Relaxed structures from a DFT study of the gas-phase reaction Si(CH3)3(NHSi(CH3)3) + SiF(OH)(OSiH3)2 → Si(CH3)3(OSiF(OSiH3)2) + Si(CH3)3(NH2); second reactant: a molecular model of a silanol beside a fluoride, surface modeled: silica

They can include metastable forms and fragments. Learned potentials proposed many of the starting structures.

A free molecule (3 C, 1 F, 15 H, 3 O and 4 Si atoms, singlet), relaxed in ωB97X-D3(BJ):
26
pbc="F F F"
C -2.207 1.04 2.015
H -1.815 0.404 2.825
H -2.107 2.091 2.329
H -3.28 0.819 1.896
Si -1.285 0.731 0.43
C -1.889 1.83 -0.946
H -1.797 2.892 -0.67
H -2.948 1.628 -1.178
H -1.299 1.665 -1.861
C -1.396 -1.065 -0.071
H -1.075 -1.732 0.746
H -2.434 -1.331 -0.327
H -0.771 -1.278 -0.953
O 0.314 1.094 0.724
Si 1.693 0.674 0.022
F 2.792 1.753 0.404
O 1.548 0.638 -1.59
Si 1.971 -0.413 -2.783
H 1.241 -1.695 -2.609
H 3.432 -0.673 -2.754
H 1.591 0.202 -4.077
O 2.213 -0.776 0.523
Si 1.938 -1.874 1.712
H 1.462 -3.138 1.096
H 0.906 -1.364 2.651
H 3.203 -2.122 2.444

The products' complex (6 C, 1 F, 26 H, 1 N, 3 O and 5 Si atoms, singlet), relaxed in ωB97X-D3(BJ):
42
pbc="F F F"
C 2.625 0.9 0.649
H 2.343 0.898 1.714
H 2.003 1.646 0.132
H 3.674 1.227 0.576
Si 2.423 -0.797 -0.094
C 2.718 -0.761 -1.931
H 2.593 -1.762 -2.372
H 3.738 -0.413 -2.159
H 2.009 -0.079 -2.428
C 3.527 -2.024 0.769
H 3.373 -3.04 0.374
H 4.588 -1.76 0.639
H 3.314 -2.047 1.85
N -1.359 -0.248 -1.753
H -1.655 -0.528 -2.677
Si -1.501 1.426 -1.317
C -0.217 2.516 -2.147
H 0.805 2.192 -1.894
H -0.322 3.569 -1.836
H -0.316 2.478 -3.244
C -3.204 1.987 -1.843
H -3.345 1.866 -2.93
H -3.987 1.404 -1.332
H -3.358 3.052 -1.606
C -1.289 1.572 0.535
H -1.373 2.623 0.852
H -0.296 1.212 0.846
H -2.051 0.986 1.07
O 0.841 -1.29 0.107
H -0.519 -0.742 -1.484
Si -0.03 -1.829 1.352
F 0.367 -3.35 1.61
O -1.6 -1.742 1.053
Si -2.921 -2.145 0.163
H -2.55 -2.832 -1.096
H -3.711 -3.096 0.991
H -3.751 -0.946 -0.083
O 0.333 -1.006 2.693
Si -0.339 -0.004 3.808
H 0.013 -0.506 5.159
H -1.813 0.032 3.654
H 0.22 1.359 3.63

The reactants' complex (6 C, 1 F, 26 H, 1 N, 3 O and 5 Si atoms, singlet), relaxed in ωB97X-D3(BJ):
42
pbc="F F F"
C 0.768 -2.096 1.363
H -0.248 -2.493 1.505
H 0.842 -1.126 1.875
H 1.468 -2.791 1.854
Si 1.234 -1.935 -0.436
C 2.965 -1.257 -0.598
H 3.224 -1.068 -1.652
H 3.7 -1.975 -0.198
H 3.088 -0.311 -0.049
C 1.147 -3.608 -1.272
H 1.396 -3.53 -2.343
H 1.862 -4.312 -0.815
H 0.141 -4.046 -1.19
N 0.13 -0.815 -1.219
H 0.333 -0.746 -2.213
Si -1.6 -0.676 -0.936
C -2.278 0.339 -2.349
H -1.786 1.325 -2.386
H -3.36 0.503 -2.228
H -2.123 -0.159 -3.32
C -2.424 -2.356 -0.901
H -2.254 -2.9 -1.844
H -2.046 -2.982 -0.077
H -3.513 -2.248 -0.764
C -1.915 0.207 0.678
H -3 0.255 0.869
H -1.536 1.239 0.636
H -1.446 -0.301 1.533
O 0.923 1.816 -0.804
H 0.689 0.858 -0.897
Si 1.555 2.374 0.566
F 3.144 2.388 0.5
O 1.15 1.467 1.85
Si 0.348 1.756 3.256
H -0.848 2.6 3.006
H -0.075 0.447 3.811
H 1.239 2.442 4.224
O 1.063 3.902 0.788
Si -0.205 4.756 0.172
H -1.44 3.931 0.201
H 0.078 5.17 -1.224
H -0.392 5.955 1.023
